Relaxed structures: Cu(001) on TiO2(001) (anatase structure)

The metal film is strained to fit the substrate, and the learned potential PET-MAD placed it. DFT then relaxed the substrate's upper half and the film's two nearest planes, with the rest of the film rigid.

The interface (36 Cu, 32 O and 16 Ti atoms), relaxed in r2SCAN+rVV10:
84
Lattice="7.5513 0 0 0 7.5513 0 0 0 26.4787" pbc="T T F"
O 0.001 1.686 5.5
O 3.776 1.686 5.5
O 0.001 5.462 5.5
O 3.776 5.462 5.5
Ti 0.001 0.037 6.056
Ti 3.776 0.037 6.056
Ti 0.001 3.813 6.056
Ti 3.776 3.813 6.056
O 1.888 3.582 6.418
O 5.664 3.582 6.418
O 1.888 7.357 6.418
O 5.664 7.357 6.418
O 0.001 0.092 7.98
O 3.776 0.092 7.98
O 0.001 3.867 7.98
O 3.776 3.867 7.98
Ti 1.889 3.743 8.373
Ti 5.665 3.743 8.373
Ti 1.889 7.518 8.373
Ti 5.665 7.518 8.373
O 1.888 1.888 8.784
O 5.663 1.888 8.784
O 1.888 5.663 8.784
O 5.663 5.663 8.784
O 1.866 3.757 10.365
O 5.63 3.757 10.365
O 1.874 7.548 10.364
O 5.622 7.548 10.364
Ti 1.862 5.653 10.741
Ti 5.628 5.652 10.742
Ti 1.874 1.876 10.787
Ti 5.624 1.875 10.79
O 7.523 5.666 11.121
O 3.745 1.886 11.245
O 7.526 1.87 11.221
O 3.745 5.66 11.16
O 1.861 5.616 12.711
O 5.627 5.614 12.703
O 1.879 1.84 12.805
O 5.613 1.843 12.787
Ti 3.745 5.642 13.099
Ti 7.52 5.65 13.053
Ti 3.746 1.906 13.242
Ti 7.522 1.88 13.169
O 7.515 3.765 13.552
O 7.512 7.471 13.576
O 3.733 3.802 13.743
O 3.734 7.407 13.778
Cu 7.4 4.248 15.456
Cu 2.375 4.286 15.464
Cu 4.869 4.271 15.455
Cu 2.375 6.856 15.469
Cu 4.872 6.873 15.461
Cu 7.402 6.91 15.469
Cu 2.313 1.796 15.688
Cu 4.879 1.796 15.724
Cu 7.362 1.8 15.8
Cu 1.099 5.571 17.213
Cu 6.124 5.571 17.198
Cu 3.593 3.081 17.347
Cu 3.613 5.569 17.265
Cu 1.1 0.486 17.358
Cu 3.594 0.507 17.35
Cu 6.103 0.477 17.364
Cu 1.099 3.107 17.353
Cu 6.103 3.116 17.36
Cu 2.339 1.793 19.11
Cu 4.856 1.793 19.11
Cu 7.373 1.793 19.11
Cu 2.339 4.31 19.11
Cu 4.856 4.31 19.11
Cu 7.373 4.31 19.11
Cu 2.339 6.827 19.11
Cu 4.856 6.827 19.11
Cu 7.373 6.827 19.11
Cu 1.08 0.534 20.891
Cu 3.597 0.534 20.891
Cu 6.115 0.534 20.891
Cu 1.08 3.051 20.891
Cu 3.597 3.051 20.891
Cu 6.115 3.051 20.891
Cu 1.08 5.568 20.891
Cu 3.597 5.568 20.891
Cu 6.115 5.568 20.891

The substrate's slab alone (32 O and 16 Ti atoms), relaxed in r2SCAN+rVV10:
48
Lattice="7.5513 0 0 0 7.5513 0 0 0 26.4787" pbc="T T F"
O 0.001 1.686 5.5
O 3.776 1.686 5.5
O 0.001 5.462 5.5
O 3.776 5.462 5.5
Ti 0.001 0.037 6.056
Ti 3.776 0.037 6.056
Ti 0.001 3.813 6.056
Ti 3.776 3.813 6.056
O 1.888 3.582 6.419
O 5.664 3.582 6.419
O 1.888 7.357 6.419
O 5.664 7.357 6.419
O 0.001 0.092 7.98
O 3.776 0.092 7.98
O 0.001 3.867 7.98
O 3.776 3.867 7.98
Ti 1.889 3.743 8.373
Ti 5.665 3.743 8.373
Ti 1.889 7.518 8.373
Ti 5.665 7.518 8.373
O 1.888 1.888 8.784
O 5.663 1.888 8.784
O 1.888 5.663 8.784
O 5.663 5.663 8.784
O 1.888 0 10.367
O 5.664 0 10.367
O 1.888 3.776 10.367
O 5.664 3.776 10.367
Ti 1.888 1.854 10.777
Ti 5.664 1.854 10.777
Ti 1.888 5.63 10.777
Ti 5.664 5.63 10.777
O 0 1.979 11.169
O 3.776 1.979 11.169
O 0 5.755 11.169
O 3.776 5.755 11.169
O 1.888 1.693 12.731
O 5.664 1.693 12.731
O 1.888 5.468 12.731
O 5.664 5.468 12.731
Ti 0 1.923 13.093
Ti 3.776 1.923 13.093
Ti 0 5.699 13.093
Ti 3.776 5.699 13.093
O 0.001 3.572 13.649
O 3.776 3.572 13.649
O 0.001 7.348 13.649
O 3.776 7.348 13.649

The strained film alone (36 Cu atoms), relaxed in r2SCAN+rVV10:
36
Lattice="7.5513 0 0 0 7.5513 0 0 0 26.4787" pbc="T T F"
Cu 2.386 1.278 15.936
Cu 4.904 1.278 15.936
Cu 7.421 1.278 15.936
Cu 2.386 3.795 15.936
Cu 4.904 3.795 15.936
Cu 7.421 3.795 15.936
Cu 2.386 6.312 15.936
Cu 4.904 6.312 15.936
Cu 7.421 6.312 15.936
Cu 1.127 0.019 17.677
Cu 3.644 0.019 17.677
Cu 6.162 0.019 17.677
Cu 1.127 2.536 17.677
Cu 3.644 2.536 17.677
Cu 6.162 2.536 17.677
Cu 1.127 5.053 17.677
Cu 3.644 5.053 17.677
Cu 6.162 5.053 17.677
Cu 2.385 1.279 19.495
Cu 4.902 1.279 19.495
Cu 7.419 1.279 19.495
Cu 2.385 3.796 19.495
Cu 4.902 3.796 19.495
Cu 7.419 3.796 19.495
Cu 2.385 6.313 19.495
Cu 4.902 6.313 19.495
Cu 7.419 6.313 19.495
Cu 1.127 0.021 21.275
Cu 3.644 0.021 21.275
Cu 6.161 0.021 21.275
Cu 1.127 2.538 21.275
Cu 3.644 2.538 21.275
Cu 6.161 2.538 21.275
Cu 1.127 5.055 21.275
Cu 3.644 5.055 21.275
Cu 6.161 5.055 21.275
